Relaxed structures from a DFT study of the reaction Sn-O + HF → Sn-F + H-O of one molecule with one Sn-O bond in amorphous SnO2

They can include metastable forms, forms that only their symmetry keeps from distorting, and reference structures, such as a clean host or a free molecule. Many lattices were held, and may come from another functional. Learned potentials proposed many of the starting structures, and made any amorphous part.

A cell of the film (70 O and 35 Sn atoms), relaxed in r2SCAN+rVV10:
105
Lattice="10.684 0.0784 0.0912 0.0793 10.8844 -0.5332 0.0901 -0.5462 10.9422" pbc="T T T"
O 9.547 10.202 -0.401
O 0.2 1.685 0.08
O 7.992 8.515 0.149
Sn 3.499 9.877 0.161
O 9.46 3.851 0.386
Sn 7.337 6.727 0.419
O 1.593 10.46 0.393
Sn 4.939 5.124 0.554
O 2.039 3.079 0.845
O 3.868 0.98 1.049
Sn 0.098 6.746 1.213
O 6.851 0.105 1.275
O 3.331 5.926 1.422
O 8.916 6.04 1.436
Sn 8.705 9.861 1.456
O 7.399 2.967 1.641
Sn 5.7 1.811 1.825
O 4.553 3.538 1.824
O 1.702 7.96 1.778
O 4.325 9.076 1.826
O 6.215 5.932 1.944
Sn 1.074 1.452 1.976
O 0.483 5.07 2.31
O 9.964 8.475 2.328
Sn 2.438 4.397 2.449
Sn 9.107 4.197 2.533
O 7.141 8.325 2.571
O 10.231 0.193 2.745
Sn 3.391 7.469 2.787
Sn 0.858 9.46 3.045
O 10.301 2.633 3.073
Sn 5.985 9.789 3.18
O 2.06 0.229 3.369
O 5.043 0.74 3.446
O 2.281 2.731 3.471
O 7.83 -0.054 3.635
Sn 6.699 6.644 3.785
O 8.557 5.643 3.905
O 2.687 5.814 3.92
O 8 2.968 4.077
O 4.949 7.917 4.093
O 2.454 8.678 4.115
Sn 9.19 1.283 4.321
Sn 3.273 1.384 4.554
O 5.783 5.096 4.611
O 10.573 10.28 4.709
O 0.248 7.397 5.242
O 6.286 10.049 5.159
O 0.128 4.72 5.326
O 7.619 7.569 5.32
O 4.832 2.384 5.448
Sn 6.675 3.604 5.504
Sn 9.258 6.258 5.729
Sn 3.678 8.756 5.741
Sn 1.746 5.981 5.769
O 3.796 -0.051 5.985
O 1.827 1.666 6.066
O 9.839 1.996 6.096
O 7.31 1.762 6.329
O 2.489 4.121 6.507
O 3.184 7.032 6.524
Sn 10.639 9.243 6.49
Sn 0.602 3.248 6.6
O 8.173 4.738 6.553
O 2.001 9.581 6.615
Sn 5.549 0.872 6.696
O 8.831 10.226 6.661
Sn 7.162 8.934 6.751
O 9.162 7.635 7.232
O 5.087 8.666 7.175
O 5.701 3.918 7.393
O 0.751 5.839 7.612
Sn 2.241 0.605 7.707
Sn 8.876 1.327 7.812
O 6.335 6.544 7.886
Sn 3.808 3.765 7.997
O 4.139 1.617 8.05
O 6.4 -0.054 8.206
O 0.204 0.352 8.234
O 10.365 3.093 8.439
Sn 7.275 4.877 8.369
O 0.339 8.658 8.395
O 7.855 2.937 8.652
O 3.535 5.632 8.74
O 7.563 8.809 8.743
Sn 4.817 7.344 8.831
O 2.149 2.529 8.971
Sn 1.681 6.392 9.237
Sn 9.266 7.873 9.324
O 8.54 5.95 9.545
O 2.629 -0.029 9.62
Sn 0.61 10.276 9.583
Sn 6.803 10.408 9.634
O 2.991 7.877 9.749
O 8.426 0.743 9.792
O 5.165 9.188 9.875
O 4.249 3.492 10.017
Sn 0.59 3.037 10.212
Sn 3.64 1.632 10.368
O 0.178 7.172 10.392
O 6.822 4.291 10.512
O 5.872 1.414 10.622
Sn 7.839 2.506 10.605
O 1.224 4.911 10.584
O 5.474 6.434 10.62

A cell of the film (70 O and 35 Sn atoms), relaxed in r2SCAN+rVV10:
105
Lattice="11.0548 -0.0293 0.2936 -0.033 10.9348 0.0089 0.2999 0.0115 10.9934" pbc="T T T"
O 2.617 1.46 0.222
Sn 11.029 5.655 0.333
O 4.917 3.154 0.352
O 1.968 9.097 0.438
O 10.335 10.582 0.364
Sn 2.802 3.556 0.536
O 0.792 4.022 0.917
Sn 2.887 7.26 0.872
O 7.832 2.966 0.968
O 5.971 6.222 0.975
Sn 11.019 8.853 1.033
Sn 3.485 10.601 0.982
Sn 6.192 1.753 1.34
O 3.57 5.291 1.369
Sn 9.45 1.769 1.521
O 9.343 5.79 1.5
O 0.657 7.012 1.48
Sn 7.719 7.063 1.581
O 4.287 8.807 1.598
O 9.081 8.599 1.816
O 7.899 0.566 2.01
O 0.139 1.376 2.03
O 4.871 0.595 2.345
Sn 5.393 4.895 2.374
O 2.597 2.988 2.459
O 6.685 8.374 2.824
O 0.368 9.185 2.78
O 2.473 0.236 2.855
O 5.56 3.005 2.922
Sn 0.675 3.299 2.941
O 9.707 3.328 2.945
O 2.694 7.383 2.907
O 7.343 5.453 2.986
Sn 8.129 9.801 3.109
Sn 4.581 8.085 3.485
Sn 0.596 0.087 3.594
Sn 3.797 1.694 3.599
Sn 9.239 5.201 3.6
O 0.287 5.289 3.584
Sn 0.804 7.294 3.572
O 4.948 6.106 3.897
O 9.614 10.64 4.339
O 9.135 7.146 4.377
O 0.597 1.982 4.525
O 4.06 9.738 4.468
O 7.115 10.46 4.659
O 3.314 3.168 4.814
O 4.924 1.179 5.288
O 8.17 2.064 5.319
O 3.416 7.419 5.322
O 0.797 8.021 5.415
O 1.324 10.711 5.536
O 9.355 4.682 5.614
O 6.075 8.056 5.673
Sn 5.524 10.224 5.815
Sn 2.475 9.075 5.924
Sn 8.549 0.239 6.035
O 6.84 5.513 5.971
Sn 4.905 6.319 6.042
Sn 8.034 7.239 6.105
Sn 7.764 3.66 6.321
Sn 0.841 1.532 6.548
Sn 4.287 2.721 6.453
O 3.836 4.712 6.847
O 8.408 9.139 6.764
O 0.77 3.435 7.006
O 6.773 0.325 7.133
O 3.996 9.922 7.065
O 2.788 1.658 7.183
O 6.045 3.327 7.267
O 9.991 0.807 7.359
O 9.799 6.708 7.438
Sn 10.534 4.812 7.508
O 1.182 5.955 7.776
O 4.142 7.022 7.842
O 1.973 8.743 7.937
O 8.936 3.641 7.958
O 7.212 7.074 8.129
Sn 0.274 7.737 8.112
O 1.005 0.749 8.567
Sn 2.978 5.4 8.563
O 4.793 1.745 8.729
O 10.119 9.226 8.732
Sn 4.002 8.816 8.761
Sn 8.085 8.771 8.818
O 6.025 9.335 8.851
Sn 6.355 0.38 9.14
Sn 2.822 1.324 9.205
Sn 5.76 3.438 9.37
Sn 10.231 0.207 9.457
O 7.294 2.16 9.536
O 2.781 3.488 9.486
O 4.808 5.154 9.452
O 8.227 10.645 9.56
O 7.264 4.783 9.842
O 10.355 4.782 9.785
O 3.635 10.472 9.781
Sn 6.233 6.554 9.915
Sn 8.789 3.512 10.004
O 2.233 6.087 10.35
O 4.512 7.632 10.321
O 11.006 7.511 10.434
O 10.059 2.005 10.486
O 7.797 7.727 10.593
O 5.823 0.34 11.055

A cell of the film after the reaction (1 F, 1 H, 70 O and 35 Sn atoms), relaxed in r2SCAN+rVV10:
107
Lattice="10.6012 -0.0528 0.2385 -0.0532 11.1189 -0.2633 0.2412 -0.2624 10.9249" pbc="T T T"
O 6.048 4.168 0.243
Sn 0.715 6.935 0.232
O 10.292 8.6 0.238
O 4.961 7.011 0.346
O 2.662 2.398 0.635
O 2.248 9.443 0.737
Sn 4.177 3.797 0.756
O 6.288 0.252 0.885
O 7.671 8.616 0.965
Sn 9.67 4.163 1.155
O 4.669 9.248 1.369
O 0.506 0.334 1.641
O 9.562 6.2 1.565
Sn 7.123 1.924 1.764
O 6.783 6.031 1.862
O 5.153 2.546 1.967
O 3.663 5.33 1.957
Sn 6.5 9.974 2.084
O 0.672 3.748 2.167
O 1.471 6.927 2.174
Sn 1.63 1.923 2.321
O 8.529 3.151 2.369
Sn 4.979 7.006 2.398
Sn 8.191 7.296 2.576
O 8.277 -0.06 2.702
Sn 3.172 9.852 2.662
O 3.116 0.727 3.024
Sn 1.942 5.084 3.088
O 6.498 8.311 3.202
Sn 9.99 10.56 3.222
O 2.871 3.208 3.337
O 9.609 8.555 3.262
O 1.274 9.722 3.421
O 3.494 8.006 3.47
O 5.085 10.458 3.607
O 6.606 1.608 3.72
O 0.288 1.399 3.857
Sn 4.543 2.136 3.865
O 0.191 5.81 4.026
Sn 0.654 7.849 4.01
O 5.065 6.214 4.211
H 10.253 2.067 4.289
O 7.943 6.41 4.339
O 2.667 5.419 4.95
O 5.569 3.532 5.035
O 8.109 4.098 5.246
O 9.933 10.527 5.307
Sn 6.42 5.336 5.358
Sn 7.351 2.285 5.487
Sn 3.704 7.189 5.495
Sn 5.507 10.37 5.616
O 4.568 1.212 5.652
O 1.603 2.666 5.665
Sn 9.305 5.737 5.653
O 1.845 7.968 5.665
O 7.328 0.281 5.918
F 9.356 2.005 5.861
O 10.011 7.633 5.992
Sn 0.726 0.957 6.055
O 4.271 8.966 6.235
O 2.083 10.772 6.191
O 7.03 9.03 6.543
Sn 1.958 4.369 6.574
O 5.179 6.347 6.7
O 7.695 6.05 6.915
Sn 8.62 10.309 6.885
O 10.572 5.015 6.999
O 6.598 2.754 7.341
O 3.863 4.017 7.301
Sn 0.697 7.789 7.415
Sn 4.69 2.168 7.454
O 2.457 6.21 7.476
O 5.064 0.021 7.767
O 10.252 0.483 7.918
Sn 6.601 7.523 7.856
Sn 2.919 10.624 7.986
O 2.979 1.607 8.218
O 9.498 8.92 8.157
O 1.161 3.552 8.32
O 8.972 3.014 8.552
O 1.763 9.041 8.637
O 7.808 0.331 8.668
Sn 4 5.601 8.695
O 4.788 7.507 8.816
Sn 10.153 4.656 9.001
O 6.052 5.077 8.986
O 10.654 6.598 9.207
Sn 7.063 3.211 9.339
O 7.881 6.993 9.439
O 6.786 9.202 9.398
O 5.443 1.913 9.547
Sn 9.447 1.197 9.609
Sn 6.053 -0.064 9.691
O 1.688 0.394 9.735
O 4.131 10.184 9.673
Sn 2.006 2.492 9.783
O 3.482 4.046 9.968
Sn 8.713 8.766 10.068
O 2.745 6.788 10.242
O 9.607 10.585 10.404
O 8.63 4.624 10.455
Sn 4.033 8.332 10.526
O 0.742 4.741 10.61
Sn 0.977 10.075 10.611
O 7.936 1.923 10.754
O 10.675 2.279 10.822
Sn 6.933 5.825 10.77

A cell of the film after the reaction (1 F, 1 H, 70 O and 35 Sn atoms), relaxed in r2SCAN+rVV10:
107
Lattice="10.6012 -0.0528 0.2385 -0.0532 11.1189 -0.2633 0.2412 -0.2624 10.9249" pbc="T T T"
O 6.025 4.213 0.182
Sn 0.72 6.975 0.21
O 10.29 8.624 0.189
O 4.955 7.043 0.279
O 2.621 2.437 0.685
O 2.254 9.47 0.691
Sn 4.171 3.799 0.764
O 6.263 0.27 0.851
O 7.654 8.622 0.922
Sn 9.686 4.195 1.119
O 4.668 9.245 1.347
O 9.554 6.233 1.531
O 0.495 0.38 1.598
Sn 7.174 1.893 1.744
O 6.765 6.078 1.822
O 5.213 2.587 1.949
O 3.648 5.375 1.899
O 1.469 6.964 2.139
Sn 6.496 9.997 2.055
O 0.653 3.788 2.172
Sn 4.957 7.059 2.334
Sn 1.572 1.944 2.433
O 8.436 3.312 2.35
Sn 8.19 7.333 2.536
O 8.28 -0.014 2.614
Sn 3.164 9.886 2.628
O 3.157 0.761 2.976
Sn 1.946 5.123 3.051
O 6.508 8.337 3.188
O 9.581 8.609 3.232
Sn 10.002 10.647 3.222
O 2.908 3.255 3.318
O 3.489 8.043 3.444
O 1.276 9.723 3.359
O 5.083 10.477 3.584
O 6.63 1.6 3.693
Sn 4.564 2.145 3.817
O 0.333 1.305 3.91
H 8.445 3.825 3.876
O 0.18 5.865 3.968
Sn 0.623 7.903 3.979
O 5.014 6.225 4.13
O 7.947 6.343 4.276
O 8.335 3.942 4.882
O 2.643 5.47 4.919
O 5.698 3.57 4.96
Sn 6.385 5.394 5.262
O 9.917 10.446 5.302
Sn 7.356 2.214 5.481
Sn 3.673 7.229 5.455
O 4.665 1.29 5.628
Sn 9.343 5.738 5.613
O 1.811 8.016 5.64
Sn 5.497 10.364 5.594
O 1.683 2.686 5.669
O 7.327 0.213 5.874
Sn 0.676 1.008 5.934
F 9.278 1.937 6.038
O 9.979 7.626 5.983
O 2.104 10.884 6.131
O 4.231 9 6.2
Sn 1.99 4.383 6.553
O 5.219 6.424 6.603
O 7.045 8.975 6.551
O 7.697 5.837 6.821
Sn 8.636 10.292 6.864
O 10.573 4.973 6.955
O 6.644 2.804 7.293
O 3.916 4.069 7.272
O 2.479 6.236 7.432
Sn 0.693 7.833 7.394
Sn 4.72 2.208 7.452
O 5.072 0.048 7.724
Sn 6.598 7.455 7.819
O 10.301 0.464 7.889
Sn 2.882 10.685 7.936
O 9.517 8.928 8.147
O 3.036 1.65 8.263
O 1.208 3.59 8.325
O 8.995 3.031 8.54
O 7.822 0.339 8.631
O 1.771 9.078 8.603
Sn 3.969 5.624 8.722
O 4.77 7.529 8.752
O 6.058 5.146 8.929
Sn 10.182 4.667 8.973
O 10.673 6.606 9.16
Sn 7.098 3.246 9.327
O 7.901 7.002 9.364
O 6.771 9.209 9.398
O 5.501 1.937 9.499
Sn 6.058 -0.057 9.643
Sn 9.477 1.206 9.557
O 4.12 10.231 9.627
O 1.649 0.434 9.698
Sn 2.011 2.51 9.807
O 3.497 4.05 9.964
Sn 8.702 8.797 10.036
O 2.748 6.817 10.203
O 8.633 4.658 10.418
O 9.595 10.608 10.379
Sn 4.036 8.377 10.465
O 0.758 4.781 10.594
Sn 0.969 10.116 10.598
Sn 6.932 5.86 10.732
O 7.981 1.948 10.752
O 10.659 2.324 10.805

A cell of the film after the reaction (1 F, 1 H, 70 O and 35 Sn atoms), relaxed in r2SCAN+rVV10:
107
Lattice="10.6012 -0.0528 0.2385 -0.0532 11.1189 -0.2633 0.2412 -0.2624 10.9249" pbc="T T T"
O 6.069 4.202 0.242
Sn 0.726 6.978 0.236
O 10.294 8.629 0.208
O 4.928 6.998 0.363
O 2.641 2.46 0.684
Sn 4.202 3.799 0.726
O 2.246 9.466 0.72
O 6.274 0.288 0.888
O 7.663 8.64 0.962
Sn 9.684 4.203 1.16
O 4.681 9.268 1.363
O 0.476 0.365 1.589
O 9.571 6.242 1.565
Sn 7.165 1.933 1.762
O 6.792 6.067 1.867
O 5.179 2.597 1.979
O 3.681 5.26 2.017
Sn 6.506 10.004 2.083
O 0.694 3.767 2.166
O 1.502 6.945 2.161
Sn 1.584 1.9 2.365
O 8.5 3.234 2.353
Sn 4.986 7.012 2.413
Sn 8.199 7.336 2.584
Sn 3.179 9.873 2.648
O 8.286 -0.023 2.664
O 3.19 0.748 2.906
Sn 1.935 5.109 3.085
O 6.499 8.342 3.206
O 9.624 8.604 3.224
Sn 10.012 10.631 3.222
O 1.298 9.719 3.4
O 3.517 8.03 3.474
O 2.776 3.144 3.569
O 5.093 10.5 3.609
O 6.645 1.631 3.721
Sn 4.595 2.11 3.842
O 0.445 1.254 3.925
O 0.192 5.849 4.008
Sn 0.645 7.887 4
O 5.062 6.229 4.228
O 7.941 6.436 4.341
H 2.072 2.798 4.845
O 5.582 3.535 5.047
O 2.653 5.46 4.959
O 8.125 4.125 5.246
O 9.862 10.452 5.306
Sn 6.422 5.35 5.369
Sn 7.406 2.309 5.485
Sn 3.705 7.239 5.507
O 4.523 1.239 5.647
Sn 9.311 5.756 5.641
Sn 5.492 10.409 5.622
O 1.831 8.005 5.663
O 1.642 2.73 5.767
O 7.309 0.318 5.922
Sn 0.626 0.926 5.935
F 9.381 2.009 5.928
O 10 7.653 5.979
O 4.233 9.028 6.245
O 2.069 10.871 6.169
O 7.002 9.06 6.543
Sn 1.977 4.514 6.646
O 5.2 6.403 6.701
O 7.711 6.064 6.921
Sn 8.586 10.336 6.891
O 10.583 5.032 6.986
O 6.614 2.791 7.343
O 3.878 4.086 7.307
Sn 4.702 2.224 7.435
Sn 0.662 7.872 7.403
O 2.51 6.314 7.489
O 5.064 0.08 7.764
O 10.26 0.498 7.892
Sn 6.621 7.548 7.854
Sn 2.903 10.698 7.963
O 9.467 8.942 8.149
O 3.008 1.674 8.239
O 1.182 3.611 8.323
O 8.985 3.054 8.544
O 1.738 9.115 8.618
O 7.802 0.377 8.661
Sn 4.027 5.654 8.728
O 4.822 7.547 8.835
Sn 10.151 4.696 9.002
O 6.062 5.115 8.991
O 10.669 6.631 9.17
Sn 7.08 3.243 9.343
O 7.883 7.031 9.447
O 6.79 9.25 9.399
Sn 9.464 1.231 9.582
O 5.447 1.962 9.565
Sn 6.046 -0.02 9.691
O 1.686 0.451 9.727
O 4.122 10.222 9.655
Sn 2.011 2.537 9.802
O 3.483 4.09 9.975
Sn 8.707 8.808 10.075
O 2.75 6.834 10.225
O 8.635 4.664 10.45
O 9.614 10.617 10.371
Sn 4.043 8.373 10.526
O 0.745 4.789 10.607
Sn 0.983 10.105 10.581
O 7.954 1.944 10.745
O 10.673 2.331 10.803
Sn 6.937 5.863 10.778

A cell of the film after the reaction (1 F, 1 H, 70 O and 35 Sn atoms), relaxed in r2SCAN+rVV10:
107
Lattice="10.684 0.0784 0.0912 0.0793 10.8844 -0.5332 0.0901 -0.5462 10.9422" pbc="T T T"
O 5.324 7.02 -0.243
O 0.356 1.735 0.059
O 8.01 8.676 0.232
Sn 3.462 9.798 0.237
O 9.566 3.996 0.277
O 1.495 10.346 0.401
Sn 4.942 5.073 0.554
Sn 7.239 6.92 0.554
O 2.204 3.235 0.703
O 3.56 0.922 1.14
Sn 0.089 6.95 1.131
O 7.006 0.317 1.351
O 8.923 6.231 1.391
Sn 8.816 10.133 1.397
O 4.776 3.302 1.582
O 3.374 5.818 1.552
O 7.702 3.125 1.671
O 1.734 8.022 1.747
Sn 1.522 1.423 1.762
O 6.248 5.75 1.946
O 4.302 8.988 1.874
O 10.003 8.681 2.239
Sn 6.091 1.959 2.283
Sn 9.245 4.4 2.326
O 0.404 5.412 2.383
O 0.391 2.99 2.505
Sn 2.192 4.429 2.476
O 6.94 8.097 2.535
Sn 3.315 7.436 2.846
O 10.079 0.546 2.895
Sn 0.842 9.582 3.052
Sn 5.942 9.655 3.241
O 7.862 10.51 3.189
O 2.723 2.725 3.312
O 2.035 0.261 3.393
O 4.964 0.582 3.437
H 0.164 2.799 3.435
Sn 6.597 6.517 3.805
O 8.448 5.509 3.877
O 7.051 2.278 4.012
F 9.291 3.075 4.048
O 2.584 5.815 3.955
O 2.366 8.695 4.14
O 4.85 7.875 4.188
Sn 3.326 1.352 4.583
O 5.642 5.01 4.619
Sn 8.869 1.054 4.654
O 10.448 10.245 4.712
O 6.289 9.977 5.223
O 0.168 7.361 5.264
O 7.56 7.494 5.294
O 0.102 4.669 5.366
Sn 6.542 3.541 5.542
O 4.805 2.315 5.599
Sn 9.194 6.196 5.694
Sn 1.68 5.963 5.784
Sn 3.603 8.758 5.793
O 3.807 -0.079 6.041
O 1.846 1.678 6.021
O 9.887 1.932 6.192
O 7.407 1.657 6.364
O 2.541 4.161 6.387
O 8.091 4.687 6.519
Sn 10.609 9.224 6.477
O 2.992 7.106 6.628
O 1.945 9.661 6.611
Sn 0.656 3.265 6.746
O 8.828 10.211 6.729
Sn 5.573 0.799 6.774
Sn 7.156 8.845 6.8
O 9.072 7.584 7.238
O 5.036 8.659 7.221
O 5.692 3.952 7.403
O 0.725 5.703 7.648
Sn 2.285 0.676 7.711
Sn 8.944 1.355 7.917
Sn 3.793 3.777 7.949
O 6.331 6.574 7.885
O 4.178 1.616 8.122
O 6.414 -0.107 8.268
O 0.234 0.423 8.268
O 0.306 8.675 8.346
Sn 7.276 4.907 8.403
O 10.242 3.121 8.506
O 2.033 2.76 8.601
O 7.763 2.935 8.643
O 3.572 5.659 8.722
O 7.521 8.805 8.809
Sn 4.835 7.377 8.877
Sn 1.716 6.401 9.186
Sn 9.242 7.909 9.332
Sn 0.662 10.315 9.528
O 2.64 0.134 9.638
O 8.452 6.054 9.622
O 2.99 7.917 9.72
O 8.462 0.811 9.86
O 4.227 3.511 9.963
O 5.184 9.233 10.001
Sn 6.765 -0.441 10.24
Sn 0.708 3.085 10.161
O 0.213 7.26 10.299
Sn 3.928 1.627 10.519
O 6.817 4.35 10.492
O 9.672 9.743 10.467
O 5.952 1.38 10.649
Sn 7.879 2.605 10.607
O 1.255 4.997 10.598

A cell of the film after the reaction (1 F, 1 H, 70 O and 35 Sn atoms), relaxed in r2SCAN+rVV10:
107
Lattice="10.6012 -0.0528 0.2385 -0.0532 11.1189 -0.2633 0.2412 -0.2624 10.9249" pbc="T T T"
O 10.326 8.565 0.147
O 5.972 4.112 0.324
Sn 0.647 6.894 0.42
O 4.779 6.891 0.425
O 2.502 2.516 0.686
Sn 3.988 4.041 0.825
O 2.323 9.523 0.754
O 6.255 0.353 0.867
F 2.142 5.159 0.93
O 7.676 8.721 0.979
Sn 9.596 4.149 1.111
O 4.748 9.238 1.437
Sn 6.791 2.268 1.546
O 9.522 6.207 1.607
O 0.447 0.36 1.666
O 4.828 2.558 1.879
O 6.764 6.174 1.864
Sn 6.552 10.134 2.138
O 1.522 7.112 2.233
O 8.264 3.329 2.262
O 0.448 3.777 2.26
Sn 1.422 1.991 2.426
O 3.991 5.31 2.422
Sn 5.013 7.11 2.535
Sn 8.2 7.389 2.597
Sn 3.173 9.899 2.706
O 8.292 -0.038 2.846
O 3.016 0.779 3.078
Sn 1.957 5.159 3.054
O 9.679 8.591 3.188
O 6.596 8.45 3.272
Sn 9.99 10.634 3.304
O 2.703 3.271 3.353
O 6.429 1.604 3.49
O 1.298 9.783 3.473
O 3.492 8.077 3.563
O 5.032 10.454 3.656
Sn 4.376 2.192 3.813
O 0.228 1.35 4.021
O 0.263 5.874 3.985
Sn 0.666 7.919 4.011
O 8.003 6.22 4.227
O 5.23 6.542 4.438
O 5.582 3.657 4.782
O 2.715 5.443 4.946
Sn 7.087 2.276 5.292
O 8.191 3.917 5.323
Sn 6.482 5.344 5.374
O 9.981 10.387 5.368
O 4.789 1.319 5.606
Sn 9.37 5.639 5.564
Sn 3.664 7.175 5.632
Sn 5.522 10.318 5.616
O 1.794 7.982 5.708
O 7.384 0.328 5.8
O 1.921 2.531 5.756
Sn 0.886 0.874 5.914
O 9.92 7.607 5.886
O 2.218 10.717 6.171
O 4.308 8.919 6.392
Sn 2.025 4.327 6.537
O 7.039 9.072 6.513
O 5.251 6.285 6.824
Sn 8.61 10.397 6.831
O 10.629 4.852 6.859
O 7.77 6.066 6.867
O 6.579 2.797 7.244
O 3.954 3.936 7.176
Sn 0.503 7.947 7.298
Sn 4.714 2.107 7.488
O 2.608 6.167 7.451
O 5.114 0.007 7.733
O 10.231 0.662 7.732
Sn 6.636 7.562 7.852
Sn 2.954 10.552 7.998
O 9.44 9.015 8.122
O 3.029 1.532 8.282
O 1.232 3.589 8.322
O 9.013 3.026 8.465
Sn 4.193 5.486 8.521
O 7.835 0.361 8.619
O 1.756 8.964 8.568
Sn 10.145 4.679 8.889
O 10.546 6.63 8.939
O 4.843 7.438 8.918
O 6.144 5.019 9.005
Sn 7.119 3.219 9.259
H 2.167 7.514 9.357
O 6.795 9.233 9.375
Sn 9.497 1.206 9.543
O 5.51 1.911 9.485
O 7.823 7.019 9.483
Sn 6.097 -0.034 9.692
O 1.644 0.334 9.698
O 4.174 10.16 9.652
Sn 2.018 2.469 9.774
O 3.6 4.027 9.842
O 2.536 7.015 10.141
Sn 8.708 8.781 10.081
O 8.525 4.609 10.384
O 9.616 10.593 10.364
O 0.506 4.861 10.469
O 7.939 1.93 10.649
Sn 4.139 8.353 10.599
Sn 0.967 10.099 10.688
O 10.664 2.296 10.782
Sn 6.867 5.796 10.805

A cell of the film with the gas or its products, at a minimum along the reaction's path (1 F, 1 H, 70 O and 35 Sn atoms), relaxed in r2SCAN+rVV10:
107
Lattice="10.6012 -0.0528 0.2385 -0.0532 11.1189 -0.2633 0.2412 -0.2624 10.9249" pbc="T T T"
O 6.052 4.069 0.293
O 10.291 8.677 0.253
Sn 0.685 7.003 0.439
O 4.976 7.13 0.375
H 8.97 -0.032 0.492
O 8.034 7.463 0.482
F 7.678 9.812 0.584
O 2.619 2.458 0.695
Sn 4.082 3.967 0.758
O 2.241 9.513 0.804
O 6.084 0.588 0.937
Sn 9.709 4.147 1.139
O 4.691 9.439 1.418
Sn 6.831 2.412 1.533
O 0.474 0.363 1.612
O 9.724 6.048 1.837
O 3.655 5.447 2.033
O 6.628 5.91 1.953
O 4.94 2.808 2.071
O 0.695 3.78 2.126
Sn 6.484 10.355 2.212
O 8.407 3.266 2.278
O 1.492 7.001 2.322
Sn 1.539 1.935 2.436
Sn 5.034 7.119 2.427
Sn 8.184 7.127 2.547
Sn 3.148 9.888 2.717
O 8.346 -0.011 2.918
O 6.666 8.43 2.864
O 3.131 0.763 3.07
Sn 1.96 5.11 3.147
O 9.566 8.481 3.234
Sn 10.043 10.547 3.282
O 2.776 3.247 3.45
O 1.266 9.653 3.442
O 6.474 1.557 3.507
O 3.547 8.078 3.513
O 5.071 10.387 3.754
Sn 4.467 2.198 3.889
O 0.379 1.245 3.98
O 0.302 5.72 4.128
Sn 0.525 7.813 4.1
O 7.994 6.076 4.292
O 5.188 6.51 4.33
O 5.821 3.65 4.795
O 2.802 5.456 5.002
O 9.035 3.307 5.187
Sn 7.376 2.321 5.253
Sn 6.38 5.438 5.445
O 10.027 10.367 5.364
Sn 3.686 7.271 5.529
Sn 9.362 5.298 5.592
O 4.691 1.342 5.666
O 1.828 8.043 5.693
Sn 5.578 10.48 5.674
O 7.444 0.387 5.825
O 1.867 2.602 5.797
Sn 0.924 0.887 5.905
O 9.944 7.427 6.027
O 2.3 10.766 6.178
O 4.496 8.91 6.429
O 7.106 9.127 6.411
Sn 2.022 4.368 6.607
O 7.781 5.329 6.819
O 5.204 6.414 6.819
Sn 8.682 10.391 6.848
O 10.712 5.052 7.036
O 6.633 2.79 7.213
O 3.938 4.084 7.314
Sn 0.655 7.79 7.396
Sn 4.739 2.222 7.497
O 2.418 6.242 7.545
O 10.272 0.689 7.713
O 5.129 0.065 7.785
Sn 6.206 7.962 7.81
Sn 2.958 10.654 8.043
O 9.6 9.085 8.155
O 3.06 1.623 8.298
O 9.034 3.104 8.433
O 1.202 3.583 8.371
O 7.863 0.377 8.605
O 1.758 9.07 8.651
Sn 3.951 5.658 8.752
O 4.555 7.602 8.881
Sn 10.177 4.736 8.99
O 7.564 6.995 8.958
O 5.908 5.028 9.132
Sn 7.117 3.317 9.195
O 10.361 6.753 9.159
O 6.741 9.298 9.314
Sn 9.495 1.343 9.44
O 5.5 2.009 9.477
O 1.619 0.425 9.682
O 4.149 10.272 9.71
Sn 6.124 0.062 9.762
Sn 2.014 2.488 9.815
Sn 8.735 8.41 9.883
O 3.387 4.129 9.996
O 9.65 10.71 10.312
O 8.566 4.637 10.359
O 2.675 6.858 10.399
O 7.936 1.941 10.596
O 0.664 4.894 10.562
Sn 4.003 8.42 10.629
Sn 1.023 10.096 10.604
O 10.659 2.338 10.79
Sn 6.931 5.881 10.752
